Relaxed surfaces of Mg2Dy15I16Cl31 (P1)

Miller indices refer to the conventional cell with roughly a = 16.7 Å, b = 12.8 Å, c = 10.1 Å, alpha = 90.0°, beta = 92.4°, gamma = 90.0°. A slab's termination, or an adsorbate's site, needn't be the most stable one. Unless it was free, the lattice is the bulk crystal's, which may come from another functional.

A (101) slab (62 Cl, 30 Dy, 32 I and 4 Mg atoms), relaxed in r2SCAN+rVV10 with the first 92 atoms held:
128
Lattice="12.8084 0 0 0.0065 19.8047 0 0 0 35.5123" pbc="T T F"
Dy 8.616 10.32 11.948
Cl 4.028 15.11 11.863
Cl 8.804 15.171 11.866
Cl 3.966 5.574 11.997
Cl 8.8 5.564 12.007
I 0.011 15.156 12.207
I 6.376 2.336 12.763
Cl 2.387 2.373 13.048
Dy 2.12 7.142 13.029
Dy 10.639 7.13 13.043
Cl 10.355 11.959 12.989
Cl 10.352 2.375 13.06
Cl 2.58 12.028 13.073
I 6.348 12.002 13.222
I 12.786 18.937 13.828
Cl 3.966 8.798 13.998
Cl 8.796 8.752 14.036
Dy 4.22 3.961 14.074
Dy 8.534 3.961 14.086
Cl 8.809 18.929 14.12
Cl 3.955 18.969 14.109
I 12.79 8.822 14.319
I 6.383 15.737 14.885
Dy 2.117 0.774 15.128
Dy 10.592 0.75 15.119
Cl 2.393 5.584 15.114
Cl 10.364 5.574 15.131
Cl 2.516 15.668 15.139
Mg 4.02 12.728 15.221
Cl 10.47 15.784 15.243
I 6.369 5.633 15.381
I 12.744 12.684 15.988
Cl 3.952 2.388 16.165
Cl 8.78 2.383 16.167
Cl 8.845 12.81 16.163
Dy 8.642 17.305 16.239
Dy 4.254 17.412 16.214
I 12.764 2.429 16.419
I 6.377 9.659 16.92
Mg 10.56 14.307 17.232
Cl 2.382 18.988 17.208
Cl 2.4 9.614 17.26
Cl 10.357 9.554 17.257
Cl 10.356 19.046 17.25
Dy 1.898 14.384 17.377
I 6.414 19.033 17.476
I 12.777 6.344 18.172
Dy 8.629 11.32 18.243
Cl 3.918 6.426 18.338
Dy 4.249 11.26 18.283
Cl 3.93 15.845 18.287
Cl 8.803 15.765 18.284
Cl 8.758 6.434 18.376
I 12.61 16.012 18.544
I 6.403 3.17 19.127
Cl 10.478 12.817 19.218
Dy 2.113 8.095 19.336
Cl 2.377 12.743 19.349
Cl 10.376 3.237 19.43
Cl 2.311 3.25 19.41
Dy 10.583 8.072 19.394
I 6.385 12.889 19.558
I 12.757 0.01 20.213
Dy 4.215 4.767 20.328
Dy 8.582 4.831 20.441
Cl 3.995 9.622 20.356
Cl 8.771 9.683 20.359
Cl 3.933 0.085 20.49
Cl 8.767 0.076 20.5
I 12.786 9.667 20.7
I 6.35 16.652 21.256
Dy 10.606 1.642 21.536
Dy 2.087 1.653 21.522
Cl 10.322 6.471 21.482
Cl 2.361 16.689 21.541
Cl 2.547 6.54 21.566
Cl 10.325 16.692 21.553
I 6.315 6.514 21.715
I 12.753 13.449 22.321
Cl 3.932 3.309 22.491
Cl 8.763 3.263 22.529
Cl 8.776 13.44 22.613
Cl 3.922 13.48 22.602
Dy 4.193 18.277 22.567
Dy 8.507 18.277 22.579
I 12.757 3.333 22.812
I 6.35 10.248 23.378
Cl 2.359 0.095 23.607
Cl 10.331 0.085 23.624
Cl 2.483 10.179 23.632
Dy 2.09 15.09 23.621
Dy 10.565 15.067 23.612
Cl 6.484 17.468 7.942
Cl 10.293 15.048 8.738
Cl 2.483 15.313 8.826
I 6.514 14.091 9.082
I 0.015 11.933 9.576
Dy 4.788 16.289 9.605
Dy 8.437 16.689 9.7
Cl 3.782 11.822 9.803
Cl 9.026 11.756 9.803
Cl 9.961 18.575 9.888
I 6.43 8.714 10.561
Cl 2.346 8.726 10.908
Cl 10.403 8.706 10.934
Dy 2.143 13.596 10.864
Dy 10.616 13.561 10.897
I 6.277 17.996 11.478
I 12.791 5.488 11.705
Dy 4.237 10.249 11.85
Cl 10.454 10.501 23.477
I 6.339 0.152 23.864
Mg 4.078 6.847 24.168
Cl 3.931 16.71 24.642
Cl 8.741 16.689 24.646
I 12.502 7.274 24.708
Dy 8.542 11.828 24.714
Dy 4.15 11.862 24.696
I 12.73 16.739 24.919
Mg 11.13 9.491 25.501
Cl 10.315 13.515 25.725
Cl 2.401 13.554 25.719
Dy 2.106 8.685 26.02
I 6.379 13.486 26
Cl 9.036 9.992 26.532
Cl 4.055 10.305 26.786
I 0.134 10.751 27.065
Cl 2.366 7.136 27.879
